Relaxed surfaces of YSnI5 (C2/m)

Miller indices refer to the conventional cell with roughly a = 7.7 Å, b = 22.1 Å, c = 7.3 Å, beta = 90.5°. A slab's termination, or an adsorbate's site, needn't be the most stable one. Unless it was free, the lattice is the bulk crystal's, which may come from another functional.

A (001) slab (20 I, 4 Sn and 4 Y atoms), relaxed in r2SCAN:
28
Lattice="7.7711 0 0 3.8856 11.2657 0 0 0 26.1622" pbc="T T F"
I 5.064 0 7.687
I 1.4 2.255 7.73
I 5.167 4.297 7.65
I 9.053 6.968 7.65
I 5.286 9.01 7.73
Y 3.907 2.187 9.453
Sn 7.793 4.312 9.453
Sn 3.907 6.954 9.453
Y 7.793 9.079 9.453
I 2.75 0 11.218
I 6.414 2.255 11.175
I 10.3 9.01 11.175
I 2.647 4.297 11.256
I 6.532 6.968 11.256
I 5.086 0 14.944
I 5.189 4.297 14.907
I 9.074 6.968 14.907
I 1.422 2.255 14.987
I 5.307 9.01 14.987
Y 3.929 2.187 16.709
Sn 7.814 4.312 16.709
Sn 3.929 6.954 16.709
Y 7.814 9.079 16.709
I 6.436 2.255 18.432
I 10.321 9.01 18.432
I 2.771 0 18.475
I 2.668 4.297 18.512
I 6.554 6.968 18.512

A (021) slab (20 I, 4 Sn and 4 Y atoms), relaxed in r2SCAN:
28
Lattice="7.7711 0 0 3.8641 13.4006 0 0 0 29.0858" pbc="T T F"
I 5.219 12.417 7.671
I 5.248 0.554 8.779
Sn 7.786 11.391 9.19
I 1.11 2.563 9.95
Y 3.906 13.108 10.261
I 10.397 10.453 10.718
I 5.308 4.486 11.26
I 6.479 12.177 11.681
I 9.09 6.2 12.279
Y 7.817 3.448 12.644
I 6.679 0.655 12.944
Sn 3.929 5.24 13.823
I 5.177 8.456 13.775
I 2.566 2.565 14.098
I 9.177 10.129 14.988
I 6.566 4.238 15.311
Sn 7.814 7.454 15.263
I 5.064 12.039 16.142
Y 3.926 9.246 16.442
I 2.653 6.494 16.807
I 5.264 0.517 17.405
I 6.435 8.208 17.826
I 1.345 2.241 18.368
Y 3.93 12.986 18.824
I 10.633 10.131 19.136
Sn 3.956 1.303 19.895
I 6.495 12.14 20.307
I 6.524 0.277 21.414

A (041) slab (30 I, 6 Sn and 6 Y atoms), relaxed in r2SCAN:
42
Lattice="7.7711 0 0 3.8425 18.3726 0 0 0 33.1993" pbc="T T F"
I 5.213 7.015 7.639
Sn 7.788 5.536 8.718
I 9.113 8.082 9.219
I 2.62 4.122 9.834
Y 3.908 6.77 10.314
I 4.983 9.552 11.005
I 6.479 5.405 11.32
I 5.229 1.177 12.151
I 9.168 10.897 12.875
I 2.773 6.731 13.157
Sn 3.889 18.096 13.248
I 1.358 2.281 13.746
Y 3.907 9.46 13.836
I 5.174 12.173 14.425
I 6.486 16.691 14.369
Y 3.931 0.975 14.834
I 6.422 8.133 14.91
I 5.008 3.75 15.511
Sn 7.79 10.743 15.546
I 10.346 17.978 15.851
I 2.65 9.294 16.609
I 9.05 13.781 16.59
I 1.354 5.097 17.349
I 2.849 0.951 17.688
Sn 3.909 12.332 17.653
I 5.278 14.942 18.289
Y 3.926 3.727 18.365
I 5.213 6.383 18.831
I 6.526 10.901 18.774
Y 7.793 13.614 19.363
I 6.499 2.421 19.453
Sn 7.811 4.978 19.951
I 8.927 16.343 20.042
I 10.303 12.178 20.324
I 2.628 3.525 21.048
I 5.221 17.669 21.879
I 6.716 13.522 22.194
Y 7.792 16.305 22.885
I 5.237 0.58 23.365
I 10.358 14.992 23.98
Sn 3.912 17.539 24.481
I 6.487 16.06 25.56

A (010) slab (10 I, 2 Sn and 2 Y atoms), relaxed in r2SCAN:
14
Lattice="7.2567 0 0 0.023 7.7711 0 0 0 23.9239" pbc="T T F"
Sn 0 0 7.718
I 1.811 2.591 7.724
I 5.468 5.18 7.724
I 5.562 1.318 9.69
Y 0.012 3.886 9.726
I 1.718 6.453 9.69
I 1.774 2.787 11.962
I 5.506 4.984 11.962
I 5.562 1.318 14.234
Y 0.012 3.886 14.198
I 1.718 6.453 14.234
Sn 0 0 16.205
I 1.811 2.591 16.2
I 5.468 5.18 16.2
